Relaxed point defects in Hf4TeSe7 (P3m1)

Each is one defect in a periodic cell, named by the atoms that it adds and removes. Nearby atoms may have rearranged, and its site needn't be the most stable one. Unless it was free, the lattice is the bulk crystal's, which may come from another functional.

One Se vacancy (Hf16Se27Te4, charge +2), loosely relaxed in r2SCAN+rVV10:
47
Lattice="-7.5573 0 6.3363 3.7787 -6.5449 6.3363 0 13.0897 6.3363" pbc="T T T"
Se -0.078 2.207 1.503
Se -2.009 1.165 4.726
Se -0.019 4.367 4.781
Se 0.053 -2.148 4.861
Hf 1.908 -3.533 6.107
Hf -0.252 0.143 6.148
Hf -3.881 -0.018 6.341
Hf 1.851 3.289 6.306
Hf 0.034 6.521 6.341
Hf -1.923 3.366 6.363
Hf -3.693 6.571 6.431
Hf -1.896 9.814 6.359
Hf 0.023 13.003 6.414
Se -1.86 -1.041 7.827
Se -0.027 2.123 7.835
Se -5.731 5.51 7.843
Se -5.662 -1.111 7.928
Se 1.894 5.431 7.897
Se -1.871 5.456 7.946
Se -3.774 8.745 7.926
Se -1.898 11.985 7.915
Te 0.064 -4.271 8.105
Te -3.831 2.202 8.177
Te 0.022 8.722 8.179
Se -1.755 1.153 11.064
Se 0.001 4.357 11.133
Se 1.898 7.489 11.066
Se -5.659 7.623 11.145
Se -3.796 10.925 11.1
Se -1.921 -5.452 11.15
Se -3.834 -2.146 11.152
Se -0.011 -2.148 11.163
Se -5.669 1.025 11.201
Se 1.903 1.087 11.165
Se -3.767 4.363 11.169
Se -1.883 7.622 11.158
Hf -3.544 0.119 12.449
Hf -1.936 9.846 12.622
Hf -1.937 -3.242 12.666
Hf -1.852 3.343 12.713
Hf -0.047 6.474 12.705
Hf -3.781 6.553 12.705
Hf -5.629 9.797 12.66
Se -3.759 8.742 14.233
Se -1.894 5.457 14.282
Te -3.816 2.075 14.46
Se -3.776 4.346 17.496

One Te vacancy (Hf16Se28Te3, charge +2), loosely relaxed in r2SCAN+rVV10:
47
Lattice="-7.5573 0 6.3363 3.7787 -6.5449 6.3363 0 13.0897 6.3363" pbc="T T T"
Hf 0.004 0.015 0.023
Se 0.063 2.239 1.507
Se 0.103 4.426 4.682
Se -0.03 -2.179 4.828
Se -1.951 1.122 4.867
Hf -3.787 -0.279 6.129
Hf -1.656 3.419 6.121
Hf 1.823 -3.253 6.345
Hf -0.017 0.025 6.373
Hf 0.021 6.576 6.363
Se -1.977 -1.048 7.847
Se -0.082 2.248 7.845
Se -5.686 5.374 7.835
Se -1.898 5.366 7.846
Se 1.85 -1.065 7.898
Se -5.595 -1.047 7.852
Se 1.898 5.455 7.919
Se -3.777 8.699 7.884
Se -1.87 12.002 7.899
Te 0.007 -4.373 8.193
Te -0.011 8.73 8.211
Se -3.884 -2.122 11.015
Se -3.782 10.786 11.025
Se -5.675 1.116 11.14
Se -1.906 1.091 11.136
Se -3.765 4.351 11.141
Se 0.014 4.355 11.1
Se -1.842 -5.427 11.196
Se -0.007 -2.243 11.183
Se 1.899 1.081 11.16
Se -5.649 7.62 11.17
Se -1.885 7.616 11.165
Se 1.896 7.643 11.161
Hf -2.139 -3.129 12.459
Hf -3.836 0.042 12.678
Hf -0.017 -0.011 12.677
Hf -5.612 3.316 12.698
Hf -1.835 3.272 12.659
Hf 1.87 3.287 12.653
Hf -3.749 6.512 12.742
Hf 0.024 6.482 12.664
Hf -1.903 9.747 12.706
Hf -5.682 9.775 12.701
Se -1.857 5.433 14.241
Se -3.777 8.698 14.257
Te -3.77 2.176 14.537
Se -3.761 4.359 17.504

One Hf vacancy (Hf15Se28Te4, charge -4), relaxed in r2SCAN+rVV10:
47
Lattice="-7.5573 0 6.3363 3.7787 -6.5449 6.3363 0 13.0897 6.3363" pbc="T T T"
Se 0.005 2.309 1.566
Se -0.01 -2.173 4.799
Se -1.866 1.094 4.798
Se 0.019 4.358 4.761
Hf 1.985 -3.379 6.313
Hf -3.907 -0.031 6.313
Hf -0.026 -0.047 6.335
Hf -1.885 3.263 6.271
Hf 1.868 3.29 6.324
Hf 0.012 6.554 6.291
Hf -3.779 6.545 6.362
Se 1.886 -1.067 7.848
Se -5.54 -1.162 7.902
Se -1.863 -1.096 7.874
Se -0.006 2.191 7.855
Se -1.881 5.448 7.854
Se -5.658 5.461 7.87
Se 1.87 5.452 7.878
Se -3.775 8.715 7.871
Se -1.985 11.935 7.898
Te 0.003 -4.36 8.14
Te -3.759 2.195 8.14
Te -0.014 8.714 8.144
Se -1.809 -5.416 11.145
Se -3.763 -2.173 11.087
Se -1.881 1.094 11.149
Se -0.013 4.354 11.085
Se 1.806 7.681 11.133
Se -3.776 10.902 11.096
Se 0.004 -2.166 11.158
Se -5.645 1.09 11.153
Se 1.88 1.077 11.158
Se -3.761 4.353 11.17
Se -5.647 7.61 11.155
Se -1.909 7.634 11.162
Hf 1.931 3.407 12.647
Hf -1.979 -3.376 12.656
Hf -3.774 -0.059 12.663
Hf -1.836 3.302 12.685
Hf 0.142 6.519 12.665
Hf -3.752 6.588 12.718
Hf -1.912 9.834 12.652
Hf -5.709 9.943 12.66
Se -1.903 5.444 14.211
Se -3.754 8.718 14.224
Te -3.787 2.185 14.48
Se -3.77 4.268 17.472

One Hf vacancy (Hf15Se28Te4, charge -3, atomic moments summing to 0.7 μB), relaxed in r2SCAN+rVV10:
47
Lattice="-7.5573 0 6.3363 3.7787 -6.5449 6.3363 0 13.0897 6.3363" pbc="T T T"
Se 0.004 2.247 1.521
Se -0.01 -2.165 4.813
Se -1.858 1.093 4.798
Se 0.027 4.351 4.758
Hf 1.982 -3.351 6.327
Hf -3.892 -0.025 6.303
Hf -0.015 -0.025 6.335
Hf -1.882 3.27 6.279
Hf 1.872 3.285 6.327
Hf 0.012 6.536 6.294
Hf -3.772 6.543 6.359
Se -5.58 -1.136 7.855
Se -1.86 -1.084 7.86
Se 1.879 -1.069 7.86
Se -0.009 2.2 7.859
Se -1.876 5.445 7.857
Se 1.866 5.446 7.88
Se -5.658 5.464 7.864
Se -3.775 8.712 7.868
Se -1.937 11.965 7.861
Te -3.759 2.195 8.144
Te -0.003 -4.367 8.162
Te 0.012 8.702 8.157
Se -1.825 -5.418 11.141
Se -3.772 -2.156 11.086
Se -5.635 1.099 11.146
Se -0.018 4.346 11.096
Se -3.76 10.898 11.087
Se 0.001 -2.165 11.153
Se -1.887 1.092 11.163
Se 1.886 1.082 11.161
Se -3.762 4.342 11.162
Se -5.645 7.606 11.156
Se -1.915 7.626 11.165
Se 1.807 7.684 11.153
Hf -5.696 9.93 12.647
Hf -1.973 -3.355 12.65
Hf -3.783 -0.047 12.674
Hf -1.849 3.299 12.686
Hf 1.92 3.389 12.659
Hf 0.119 6.508 12.673
Hf -3.759 6.57 12.71
Hf -1.912 9.831 12.656
Se -1.906 5.448 14.217
Se -3.764 8.711 14.213
Te -3.789 2.184 14.504
Se -3.774 4.288 17.491

One interstitial Se atom (Hf16Se29Te4, charge -2), loosely relaxed in r2SCAN+rVV10:
49
Lattice="-7.5573 0 6.3363 3.7787 -6.5449 6.3363 0 13.0897 6.3363" pbc="T T T"
Hf -0.031 0.01 0.07
Se 0.022 2.182 1.631
Se -1.935 1.063 4.732
Se 0.079 4.371 4.739
Se -1.394 7.399 4.791
Se -0.007 -2.237 4.858
Hf -1.861 3.322 6.179
Hf -3.797 -0.024 6.286
Hf -0.025 -0.014 6.285
Hf -1.946 -3.256 6.387
Hf 1.897 -3.291 6.421
Hf 0.071 6.454 6.587
Se -0.014 2.209 7.659
Se -1.987 5.437 7.79
Se -5.562 5.47 7.848
Se -3.768 8.722 7.751
Se -5.662 -1.089 7.88
Se 1.738 -1.088 7.949
Se -1.942 -1.038 7.875
Se 2.03 5.325 7.916
Se -1.857 11.9 7.891
Te -3.751 2.211 8.072
Te -0.075 8.778 8.141
Te -0.046 -4.265 8.267
Se 0.013 2.202 10.646
Se 0.017 4.928 11.041
Se -0.056 -2.194 11.066
Se -2.349 0.836 11.094
Se -5.685 1 11.143
Se -3.758 4.419 11.069
Se -3.793 10.878 11.125
Se -1.934 -5.453 11.163
Se -3.851 -2.23 11.191
Se -5.591 7.609 11.226
Se -1.87 7.694 11.248
Se 1.902 7.686 11.241
Hf 0.011 0.157 12.316
Hf -1.753 3.229 12.33
Hf 1.77 3.233 12.332
Hf -5.635 3.247 12.537
Hf -1.949 -3.231 12.67
Hf -3.733 6.56 12.734
Hf -5.666 9.796 12.688
Hf -3.821 -0.091 12.898
Hf -0.003 6.538 12.936
Se -1.885 5.34 14.225
Se -3.8 8.733 14.298
Te -3.684 2.236 14.417
Se -3.732 4.4 17.475

One interstitial Te atom (Hf16Se28Te5, charge -2), loosely relaxed in r2SCAN+rVV10:
49
Lattice="-7.5573 0 6.3363 3.7787 -6.5449 6.3363 0 13.0897 6.3363" pbc="T T T"
Hf -0.024 -0.002 0.097
Se 0.026 2.189 1.628
Se -1.958 1.046 4.681
Se 0.079 4.406 4.693
Se -0.013 -2.281 4.82
Se -1.369 7.4 4.846
Hf -1.891 3.337 6.086
Hf -0.011 -0.049 6.186
Hf -3.788 -0.029 6.266
Hf -1.948 -3.26 6.398
Hf 1.886 -3.283 6.433
Hf 0.078 6.448 6.637
Se -0.019 2.206 7.471
Se -1.918 -1.011 7.842
Se -1.985 5.396 7.797
Se -3.78 8.713 7.764
Se -5.637 -1.079 7.901
Se 1.7 -1.065 7.944
Se 2.026 5.274 7.917
Se -5.567 5.477 7.869
Se -1.846 11.905 7.955
Te -3.723 2.202 8.052
Te -0.056 8.765 8.195
Te -0.052 -4.235 8.295
Te 0.03 2.227 10.432
Se -0.09 -2.163 11.024
Se -3.717 4.439 11.033
Se -2.356 0.83 11.129
Se -5.656 0.988 11.081
Se 0.024 4.966 11.122
Se -3.802 10.857 11.127
Se -1.951 -5.449 11.177
Se -3.849 -2.24 11.203
Se -5.588 7.619 11.256
Se -1.871 7.68 11.288
Se 1.908 7.679 11.284
Hf 0.016 0.135 12.356
Hf -1.782 3.247 12.389
Hf -5.613 3.259 12.439
Hf 1.798 3.25 12.409
Hf -1.938 -3.228 12.678
Hf -5.669 9.812 12.714
Hf -3.75 6.549 12.753
Hf -3.833 -0.099 12.918
Hf -0.003 6.549 13.022
Se -1.897 5.34 14.275
Se -3.802 8.726 14.309
Te -3.733 2.238 14.429
Se -3.738 4.393 17.492

One interstitial Te atom (Hf16Se28Te5, charge -1, atomic moments summing to 0.7 μB), loosely relaxed in r2SCAN+rVV10:
49
Lattice="-7.5573 0 6.3363 3.7787 -6.5449 6.3363 0 13.0897 6.3363" pbc="T T T"
Hf -0.013 0.004 0.112
Se 0.034 2.181 1.656
Se -1.949 1.044 4.686
Se 0.079 4.415 4.668
Se 0.007 -2.288 4.823
Hf -1.87 3.34 6.098
Hf -0.038 -0.053 6.181
Hf -3.807 -0.02 6.266
Hf 1.912 -3.29 6.435
Hf -1.959 -3.249 6.37
Hf 0.074 6.466 6.534
Se 0.015 2.194 7.482
Se -1.905 -1.033 7.838
Se -1.953 5.403 7.782
Se -3.777 8.712 7.822
Se -5.628 -1.099 7.9
Se 1.727 -1.085 7.947
Se 2.013 5.311 7.869
Se -5.574 5.465 7.886
Se -1.846 11.91 7.951
Te -3.7 2.206 8.057
Te -0.049 8.748 8.167
Te -0.04 -4.256 8.28
Te -0.259 2.332 10.455
Se -0.078 -2.166 11.063
Se -2.302 0.715 11.102
Se -5.629 0.971 11.097
Se -3.683 4.419 11.059
Se 0.16 4.934 11.074
Se -3.795 10.861 11.118
Se -1.938 -5.452 11.173
Se -3.838 -2.252 11.198
Se 2.302 0.923 11.152
Se -5.59 7.616 11.21
Se -1.834 7.667 11.261
Se 1.922 7.677 11.272
Hf -0.003 0.129 12.43
Hf -5.625 3.263 12.427
Hf -1.831 3.283 12.536
Hf 1.784 3.255 12.464
Hf -1.944 -3.239 12.7
Hf -3.741 6.579 12.734
Hf -5.666 9.805 12.703
Hf -3.858 -0.109 12.907
Hf 0.006 6.567 12.971
Se -1.896 5.376 14.281
Se -3.788 8.728 14.3
Te -3.759 2.231 14.437
Se -3.745 4.387 17.517

One interstitial Hf atom (Hf17Se28Te4, charge +4), relaxed in r2SCAN+rVV10:
49
Lattice="-7.5573 0 6.3363 3.7787 -6.5449 6.3363 0 13.0897 6.3363" pbc="T T T"
Se 0.018 2.116 1.547
Hf 0.013 -0.015 3.182
Se -0.018 -2.127 4.812
Se -1.828 1.071 4.801
Se 0.008 4.358 4.759
Hf 1.919 -3.261 6.326
Hf -3.781 -0.018 6.315
Hf 0 6.528 6.293
Hf -1.824 3.404 6.374
Hf -3.772 6.587 6.371
Hf 0.015 0.021 6.63
Se -5.735 -1.079 7.873
Se -1.942 -1.099 7.916
Se 1.933 -1.123 7.91
Se 0.019 2.234 7.927
Se -5.642 5.417 7.898
Se -1.871 5.483 7.905
Se 1.879 5.474 7.898
Se -3.774 8.748 7.902
Se -1.839 12.048 7.883
Te -0.006 -4.324 8.138
Te -3.742 2.168 8.137
Te -0.004 8.717 8.145
Se -1.838 -5.443 11.101
Se -3.761 -2.228 11.134
Se 0.049 -2.168 11.142
Se -5.715 1.047 11.134
Se -1.888 1.074 11.136
Se 1.878 1.078 11.115
Se -3.779 4.359 11.133
Se 0.021 4.395 11.132
Se -5.662 7.605 11.098
Se -1.918 7.67 11.134
Se 1.845 7.671 11.109
Se -3.81 10.921 11.131
Hf -1.802 -3.231 12.613
Hf 1.834 3.21 12.62
Hf -1.866 3.282 12.648
Hf -0.1 6.572 12.627
Hf -5.7 9.72 12.582
Hf -3.675 -0.071 12.692
Hf -5.667 3.375 12.691
Hf -3.782 6.513 12.703
Hf -2.035 9.798 12.717
Se -1.884 5.454 14.22
Se -3.843 8.732 14.229
Te -3.792 2.16 14.466
Se -3.804 4.319 17.42
Hf -3.794 6.528 18.738

One interstitial Hf atom (Hf17Se28Te4, charge +3, atomic moments summing to 0.7 μB), loosely relaxed in r2SCAN+rVV10:
49
Lattice="-7.5573 0 6.3363 3.7787 -6.5449 6.3363 0 13.0897 6.3363" pbc="T T T"
Se 0.016 2.172 1.584
Hf 0.006 -0.008 3.181
Se -0.018 -2.173 4.78
Se -1.872 1.089 4.777
Se 0.007 4.363 4.75
Hf 1.918 -3.265 6.322
Hf -3.791 -0.019 6.32
Hf 0 6.527 6.293
Hf -1.814 3.386 6.368
Hf -3.776 6.578 6.365
Hf 0.013 0.015 6.512
Se -5.687 -1.107 7.91
Se -1.918 -1.083 7.898
Se 1.911 -1.104 7.883
Se 0.018 2.206 7.909
Se -5.651 5.426 7.899
Se -1.873 5.476 7.897
Se 1.88 5.458 7.884
Se -3.775 8.739 7.897
Se -1.885 12.01 7.932
Te -0.008 -4.319 8.14
Te -3.74 2.178 8.127
Te 0 8.714 8.143
Se -1.871 -5.459 11.117
Se -3.766 -2.226 11.121
Se 0.044 -2.178 11.149
Se -5.672 1.074 11.094
Se -1.886 1.08 11.133
Se 1.878 1.092 11.13
Se -3.775 4.367 11.136
Se 0.023 4.393 11.134
Se -5.662 7.611 11.107
Se 1.878 7.648 11.133
Se -1.906 7.659 11.138
Se -3.806 10.921 11.126
Hf -1.822 -3.243 12.617
Hf 1.848 3.238 12.637
Hf -0.079 6.572 12.635
Hf -5.706 9.743 12.588
Hf -3.685 -0.077 12.684
Hf -5.678 3.35 12.669
Hf -1.866 3.284 12.652
Hf -3.779 6.521 12.708
Hf -2.023 9.809 12.705
Se -1.883 5.457 14.224
Se -3.833 8.738 14.224
Te -3.802 2.158 14.46
Se -3.799 4.351 17.44
Hf -3.789 6.533 18.881

Hf in place of one Se atom (Hf17Se27Te4, charge +2), loosely relaxed in r2SCAN+rVV10:
48
Lattice="-7.5573 0 6.3363 3.7787 -6.5449 6.3363 0 13.0897 6.3363" pbc="T T T"
Hf 0.021 -0.025 0.047
Se -0.03 2.223 1.579
Se -0.096 4.392 4.59
Se 0.033 -2.174 4.84
Se -1.882 1.083 4.802
Hf 1.913 -3.35 6.266
Hf -3.821 -0.024 6.328
Hf -0.058 0.016 6.291
Hf 0.069 6.563 6.348
Hf -1.877 3.234 6.407
Se 1.857 5.42 7.826
Se -1.9 5.47 7.813
Se -5.661 -1.101 7.908
Se -1.832 -1.075 7.911
Se 0.032 2.199 7.856
Se -5.701 5.479 7.903
Se -3.793 8.722 7.874
Se -1.91 11.985 7.891
Te -3.818 2.221 8.146
Te -0.033 8.731 8.117
Te 0.041 -4.313 8.176
Hf 1.748 -1.072 9.649
Se 1.894 1.112 11.016
Se -3.802 -2.181 11.098
Se -0.034 -2.239 11.074
Se -1.889 1.094 11.081
Se -3.777 4.351 11.137
Se 0.009 4.383 11.057
Se -5.653 7.631 11.118
Se -1.872 7.649 11.145
Se 1.883 7.628 11.13
Se -3.751 10.918 11.105
Se -1.889 -5.465 11.154
Se -5.644 1.055 11.174
Hf -3.662 -0.041 12.593
Hf 0.01 0.003 12.646
Hf -1.782 3.293 12.635
Hf -5.646 9.847 12.617
Hf -1.988 -3.271 12.676
Hf -5.554 3.216 12.673
Hf 1.862 3.334 12.651
Hf -0.005 6.502 12.666
Hf -3.746 6.566 12.673
Hf -1.933 9.84 12.671
Se -1.898 5.453 14.225
Se -3.79 8.731 14.217
Te -3.78 2.135 14.49
Se -3.774 4.393 17.462

Hf in place of one Se atom (Hf17Se27Te4, charge +4), loosely relaxed in r2SCAN+rVV10:
48
Lattice="-7.5573 0 6.3363 3.7787 -6.5449 6.3363 0 13.0897 6.3363" pbc="T T T"
Se -0.047 2.201 1.559
Se -0.05 4.372 4.599
Se 0.017 -2.165 4.799
Se -1.899 1.115 4.791
Hf 1.873 -3.34 6.215
Hf -0.079 0.027 6.246
Hf -3.809 -0.053 6.34
Hf -1.877 3.225 6.419
Hf 0.08 6.544 6.374
Hf -3.804 6.58 6.475
Se 1.859 5.405 7.849
Se -5.669 -1.098 7.884
Se -1.828 -1.069 7.894
Se 0.028 2.178 7.851
Se -5.689 5.421 7.855
Se -1.865 5.453 7.852
Se -3.747 8.744 7.866
Se -1.881 12.033 7.906
Te -3.812 2.215 8.145
Te -0.023 8.73 8.113
Te 0.044 -4.292 8.174
Hf 1.831 -1.105 9.617
Se 1.844 1.04 11.017
Se -1.88 -5.456 11.13
Se -3.801 -2.19 11.101
Se 0.015 -2.163 11.066
Se -5.647 1.06 11.147
Se -1.859 1.094 11.133
Se -3.78 4.352 11.139
Se 0.008 4.389 11.086
Se -5.666 7.62 11.129
Se -1.889 7.645 11.14
Se 1.87 7.625 11.111
Se -3.758 10.928 11.09
Hf -3.698 -0.027 12.552
Hf -1.825 3.326 12.621
Hf -0.032 6.543 12.647
Hf -5.617 9.822 12.625
Hf -2.038 -3.346 12.687
Hf -5.562 3.208 12.686
Hf 1.881 3.442 12.703
Hf -3.751 6.562 12.702
Hf -1.931 9.844 12.657
Hf -7.539 13.067 12.679
Se -1.889 5.458 14.235
Se -3.778 8.739 14.226
Te -3.787 2.102 14.502
Se -3.789 4.365 17.459

Hf in place of one Se atom (Hf17Se27Te4, charge +6), loosely relaxed in r2SCAN+rVV10:
48
Lattice="-7.5573 0 6.3363 3.7787 -6.5449 6.3363 0 13.0897 6.3363" pbc="T T T"
Se -0.143 2.238 1.424
Se -2.063 1.241 4.631
Se 0.017 -2.14 4.679
Se 0.012 4.392 4.669
Hf 1.846 -3.525 5.903
Hf -0.278 0.133 5.952
Hf -3.879 -0.041 6.259
Hf -1.946 3.282 6.426
Hf 0.135 6.542 6.519
Hf -3.749 6.603 6.536
Hf -1.882 10.003 6.482
Se -1.809 -1.025 7.719
Se -5.74 5.443 7.73
Se -0.043 2.095 7.753
Se -5.662 -1.081 7.862
Se 1.905 5.329 7.91
Se -1.873 5.425 7.929
Se -3.763 8.746 7.944
Se -1.876 12.093 7.938
Te 0.092 -4.174 8.018
Te -3.882 2.224 8.09
Te 0.01 8.742 8.195
Hf 1.956 -0.937 9.887
Se -1.92 -5.445 11.046
Se -3.815 -2.188 10.964
Se 0.04 -2.082 11.002
Se -1.672 1.159 11.019
Se 1.866 7.432 10.962
Se -3.826 10.917 11.026
Se -5.66 1.053 11.073
Se 0.019 4.346 11.145
Se -1.904 7.584 11.117
Se 1.92 1.156 11.182
Se -3.773 4.303 11.189
Se -5.683 7.576 11.178
Hf -3.528 0.051 12.249
Hf -1.958 9.849 12.518
Hf -2.101 -3.353 12.603
Hf -5.617 9.811 12.635
Hf -7.533 13.01 12.639
Hf -5.579 3.149 12.692
Hf -1.81 3.345 12.678
Hf -0.065 6.53 12.671
Hf -3.76 6.55 12.72
Se -3.73 8.767 14.189
Se -1.877 5.429 14.266
Te -3.868 1.84 14.474
Se -3.82 4.314 17.466

Hf in place of one Se atom (Hf17Se27Te4, charge -2), relaxed in r2SCAN+rVV10:
48
Lattice="-7.5573 0 6.3363 3.7787 -6.5449 6.3363 0 13.0897 6.3363" pbc="T T T"
Hf 0.029 -0.04 0.092
Se 0.032 2.2 1.589
Se 0.075 4.319 4.527
Se -1.896 1.076 4.754
Se 0.068 -2.175 4.9
Hf -1.876 3.426 6.169
Hf -0.112 6.468 6.154
Hf 1.988 -3.329 6.337
Hf -3.809 0.015 6.333
Hf -0.079 0.102 6.282
Hf -5.599 3.332 6.348
Hf 1.684 3.392 6.293
Hf -3.675 6.491 6.262
Hf -1.886 9.71 6.332
Se 1.84 5.496 7.845
Se -5.636 -1.12 7.9
Se -1.851 -1.073 7.877
Se -0.032 2.187 7.867
Se -5.653 5.47 7.895
Se -1.883 5.453 7.851
Se -3.779 8.693 7.863
Se -1.886 11.955 7.904
Te -3.726 2.216 8.122
Te 0.022 8.667 8.117
Te 0.022 -4.315 8.176
Hf 1.84 -1.074 9.831
Se -0.132 -2.204 10.982
Se 1.842 1.208 10.961
Se -1.901 1.112 11.121
Se -0.005 4.373 11.118
Se -5.638 7.631 11.083
Se -3.76 10.913 11.126
Se -1.9 -5.47 11.168
Se -3.806 -2.179 11.151
Se -5.645 1.043 11.209
Se -3.772 4.354 11.166
Se -1.854 7.635 11.177
Se 1.902 7.624 11.204
Hf -3.671 0.003 12.627
Hf -5.679 9.785 12.617
Hf -1.845 3.278 12.678
Hf 0.016 6.446 12.7
Hf -3.825 6.515 12.673
Hf -1.912 9.822 12.655
Se -1.911 5.454 14.244
Se -3.789 8.728 14.202
Te -3.852 2.168 14.447
Se -3.775 4.391 17.488

Hf in place of one Se atom (Hf17Se27Te4, charge +5, atomic moments summing to 0.5 μB), relaxed in r2SCAN+rVV10:
48
Lattice="-7.5573 0 6.3363 3.7787 -6.5449 6.3363 0 13.0897 6.3363" pbc="T T T"
Se -0.101 2.2 1.539
Se -0.032 4.365 4.647
Se -1.971 1.17 4.747
Se 0.029 -2.151 4.775
Hf 1.863 -3.447 6.095
Hf -0.185 0.084 6.138
Hf -3.847 -0.051 6.332
Hf 0.105 6.547 6.43
Hf -1.905 3.249 6.469
Hf -3.764 6.594 6.529
Se -1.816 -1.053 7.843
Se 0.014 2.142 7.831
Se -5.704 5.446 7.839
Se -5.668 -1.1 7.893
Se -1.857 5.446 7.909
Se 1.881 5.383 7.874
Se -3.744 8.759 7.898
Se -1.881 12.049 7.916
Te 0.062 -4.252 8.123
Te -0.009 8.735 8.145
Te -3.84 2.212 8.158
Hf 1.84 -1.097 9.774
Se 1.88 7.547 11.045
Se -1.89 -5.438 11.124
Se -3.807 -2.179 11.091
Se -0.005 -2.158 11.102
Se -1.767 1.111 11.089
Se 1.87 1.065 11.07
Se 0.018 4.376 11.101
Se -5.675 7.604 11.145
Se -1.892 7.629 11.129
Se -3.782 10.933 11.075
Se -5.646 1.044 11.15
Se -3.777 4.343 11.153
Hf -3.592 0.036 12.448
Hf -1.818 3.346 12.64
Hf -5.614 9.813 12.632
Hf -1.942 9.848 12.61
Hf -2.076 -3.349 12.705
Hf -5.554 3.191 12.695
Hf 1.893 3.447 12.738
Hf -0.048 6.535 12.651
Hf -3.753 6.565 12.704
Hf -7.528 13.038 12.677
Se -1.88 5.453 14.245
Se -3.758 8.75 14.218
Te -3.779 2.047 14.494
Se -3.794 4.352 17.462

Hf in place of one Se atom (Hf17Se27Te4, charge -1, atomic moments summing to 0.6 μB), loosely relaxed in r2SCAN+rVV10:
48
Lattice="-7.5573 0 6.3363 3.7787 -6.5449 6.3363 0 13.0897 6.3363" pbc="T T T"
Hf 0.018 -0.034 0.086
Se 0.024 2.214 1.583
Se 0.067 4.319 4.509
Se -1.881 1.085 4.763
Se 0.058 -2.181 4.881
Hf -1.847 3.407 6.229
Hf -0.085 6.457 6.198
Hf 1.964 -3.344 6.312
Hf -3.794 0.001 6.329
Hf -0.071 0.073 6.286
Hf -5.645 3.312 6.338
Hf 1.739 3.367 6.286
Hf -3.687 6.501 6.272
Hf -1.89 9.757 6.353
Se 1.853 5.479 7.842
Se -5.642 -1.113 7.886
Se -1.851 -1.081 7.887
Se -0.015 2.184 7.86
Se -5.662 5.474 7.879
Se -1.899 5.464 7.866
Se -3.789 8.691 7.866
Se -1.89 11.964 7.918
Te -3.739 2.225 8.114
Te 0.016 8.674 8.121
Te 0.015 -4.312 8.172
Hf 1.843 -1.044 9.792
Se -0.096 -2.219 10.999
Se 1.866 1.212 11.005
Se -3.808 -2.183 11.141
Se -1.9 1.107 11.112
Se -0.008 4.379 11.123
Se -5.652 7.621 11.086
Se -3.766 10.914 11.115
Se -1.894 -5.478 11.17
Se -5.652 1.044 11.188
Se -3.773 4.355 11.16
Se -1.857 7.631 11.173
Se 1.89 7.624 11.179
Hf -3.684 0.004 12.612
Hf -5.667 9.781 12.621
Hf -1.926 9.825 12.65
Hf -1.845 3.284 12.674
Hf -3.819 6.536 12.675
Hf 0.014 6.462 12.698
Se -1.913 5.454 14.236
Se -3.782 8.728 14.215
Te -3.854 2.162 14.455
Se -3.769 4.393 17.498

Hf in place of one Te atom (Hf17Se28Te3, charge +2), relaxed in r2SCAN+rVV10:
48
Lattice="-7.5573 0 6.3363 3.7787 -6.5449 6.3363 0 13.0897 6.3363" pbc="T T T"
Hf -0.007 0.007 0.047
Se 0.084 2.197 1.583
Se -0.025 4.358 4.68
Se 0.002 -2.191 4.81
Se -1.912 1.088 4.788
Hf -1.775 3.26 6.244
Hf 1.878 -3.255 6.307
Hf -3.787 -0.083 6.279
Hf 0.093 6.522 6.269
Hf -0.073 0.001 6.359
Hf -3.612 6.445 6.379
Se 1.864 -1.047 7.848
Se 1.884 5.437 7.833
Se -5.63 5.462 7.838
Se -3.816 8.7 7.776
Se -1.914 11.992 7.849
Se -5.618 -1.043 7.917
Se -1.931 -1.03 7.91
Se -0.046 2.22 7.876
Se -1.873 5.39 7.887
Te 0.005 -4.371 8.148
Te -0.025 8.727 8.122
Hf -3.925 2.198 9.653
Se -2.002 1.125 10.92
Se -3.769 4.398 10.949
Se -5.704 1.006 11.02
Se 0.017 4.372 11.032
Se -3.739 -2.212 11.101
Se 1.889 1.06 11.11
Se 1.939 7.647 11.131
Se -5.663 7.667 11.075
Se -1.888 7.679 11.102
Se -3.79 10.934 11.085
Se -1.865 -5.45 11.161
Se 0.019 -2.205 11.153
Hf -5.68 3.284 12.55
Hf -1.925 -3.276 12.62
Hf -1.801 3.33 12.625
Hf 1.893 3.301 12.581
Hf 0.007 6.54 12.583
Hf -3.788 6.594 12.65
Hf -3.79 -0.086 12.701
Hf -5.647 9.831 12.661
Hf -1.907 9.816 12.658
Se -1.923 5.448 14.126
Se -3.791 8.704 14.21
Te -3.796 2.211 14.382
Se -3.747 4.387 17.463

Hf in place of one Te atom (Hf17Se28Te3, charge +4), relaxed in r2SCAN+rVV10:
48
Lattice="-7.5573 0 6.3363 3.7787 -6.5449 6.3363 0 13.0897 6.3363" pbc="T T T"
Hf -0.009 0.007 0.039
Se 0.079 2.21 1.554
Se 0.01 4.353 4.742
Se 0.004 -2.173 4.777
Se -1.91 1.077 4.783
Hf -3.829 -0.075 6.218
Hf -1.82 3.273 6.202
Hf 1.888 -3.284 6.311
Hf 0.041 6.563 6.256
Hf -0.141 -0.082 6.373
Hf 1.845 3.317 6.392
Hf -3.629 6.443 6.389
Se 1.862 -1.044 7.831
Se -0.031 2.167 7.825
Se -5.637 5.438 7.833
Se 1.927 5.458 7.824
Se -3.804 8.693 7.8
Se -1.958 -1.053 7.891
Se -5.618 -1.029 7.907
Se -1.881 5.363 7.896
Se -1.908 11.994 7.858
Te 0.001 -4.362 8.131
Te -0.013 8.724 8.137
Hf -3.81 2.163 9.625
Se -1.936 1.1 10.948
Se -5.642 1.087 11
Se -3.806 4.325 10.956
Se -1.887 -5.445 11.119
Se -3.752 -2.181 11.083
Se 0.014 -2.195 11.119
Se 1.882 1.06 11.105
Se 0.003 4.356 11.051
Se -5.653 7.664 11.111
Se -1.909 7.652 11.096
Se 1.928 7.653 11.116
Se -3.805 10.921 11.066
Hf -1.945 -3.262 12.568
Hf 1.897 3.298 12.599
Hf 0.031 6.523 12.593
Hf -1.904 9.814 12.614
Hf -5.685 9.87 12.636
Hf -3.79 -0.091 12.713
Hf -1.794 3.311 12.668
Hf -3.76 6.707 12.719
Se -1.912 5.448 14.132
Se -3.768 8.767 14.226
Te -3.759 2.177 14.438
Se -3.765 4.389 17.445
